Relaxed structures from a DFT study of the reaction CH2* → CH* + H* on Ir(111) precovered with 3.9 C per nm²

They can include metastable forms and reference structures, such as a clean host or a free molecule. Learned potentials proposed many of the starting structures, and made any amorphous part.

A slab (C4Ir96), relaxed in rev-vdW-DF2 with the first 64 atoms held:
100
Lattice="10.9144 0 0 -5.4572 9.4522 0 0 0 27.5" pbc="T T F"
Ir 1.364 0.788 6
Ir 4.093 0.788 6
Ir 6.822 0.788 6
Ir 9.55 0.788 6
Ir 0 3.151 6
Ir 2.729 3.151 6
Ir 5.457 3.151 6
Ir 8.186 3.151 6
Ir -1.364 5.514 6
Ir 1.364 5.514 6
Ir 4.093 5.514 6
Ir 6.822 5.514 6
Ir -2.729 7.877 6
Ir 0 7.877 6
Ir 2.729 7.877 6
Ir 5.457 7.877 6
Ir 0 0 8.228
Ir 2.729 0 8.228
Ir 5.457 0 8.228
Ir 8.186 0 8.228
Ir -1.364 2.363 8.228
Ir 1.364 2.363 8.228
Ir 4.093 2.363 8.228
Ir 6.822 2.363 8.228
Ir -2.729 4.726 8.228
Ir 0 4.726 8.228
Ir 2.729 4.726 8.228
Ir 5.457 4.726 8.228
Ir -4.093 7.089 8.228
Ir -1.364 7.089 8.228
Ir 1.364 7.089 8.228
Ir 4.093 7.089 8.228
Ir 0 1.575 10.456
Ir 2.729 1.575 10.456
Ir 5.457 1.575 10.456
Ir 8.186 1.575 10.456
Ir -1.364 3.938 10.456
Ir 1.364 3.938 10.456
Ir 4.093 3.938 10.456
Ir 6.822 3.938 10.456
Ir -2.729 6.301 10.456
Ir 0 6.301 10.456
Ir 2.729 6.301 10.456
Ir 5.457 6.301 10.456
Ir -4.093 8.665 10.456
Ir -1.364 8.665 10.456
Ir 1.364 8.665 10.456
Ir 4.093 8.665 10.456
Ir 1.364 0.788 12.684
Ir 4.093 0.788 12.684
Ir 6.822 0.788 12.684
Ir 9.55 0.788 12.684
Ir 0 3.151 12.684
Ir 2.729 3.151 12.684
Ir 5.457 3.151 12.684
Ir 8.186 3.151 12.684
Ir -1.364 5.514 12.684
Ir 1.364 5.514 12.684
Ir 4.093 5.514 12.684
Ir 6.822 5.514 12.684
Ir -2.729 7.877 12.684
Ir 0 7.877 12.684
Ir 2.729 7.877 12.684
Ir 5.457 7.877 12.684
Ir 0.006 0.006 14.904
Ir 8.201 0.006 14.902
Ir -1.361 2.364 14.862
Ir 1.364 2.357 14.908
Ir 4.111 2.351 14.922
Ir 6.827 2.374 14.904
Ir -2.726 4.721 14.916
Ir -0.003 4.715 14.917
Ir 2.744 4.723 14.889
Ir 5.464 4.728 14.867
Ir -4.068 7.086 14.931
Ir -1.365 7.092 14.87
Ir 1.357 7.09 14.892
Ir 4.109 7.079 14.896
Ir -2.725 9.442 14.878
Ir -0.014 9.436 14.909
Ir 5.495 1.532 17.071
Ir 0.031 1.551 17.133
Ir 6.842 3.911 17.141
Ir -1.35 3.953 17.145
Ir 1.429 3.962 17.09
Ir -2.732 6.256 17.147
Ir 2.708 6.321 17.074
Ir 4.084 8.604 17.084
Ir 1.408 8.669 17.077
Ir 8.124 1.524 17.166
Ir 2.724 1.647 17.162
Ir 4.044 3.91 17.157
Ir 0.096 6.244 17.151
Ir 5.456 6.361 17.169
Ir -4.168 8.657 17.169
Ir -1.314 8.679 17.254
C 2.636 0.069 18.249
C 9.55 2.332 18.211
C 5.457 4.721 18.217
C -1.321 6.947 18.245
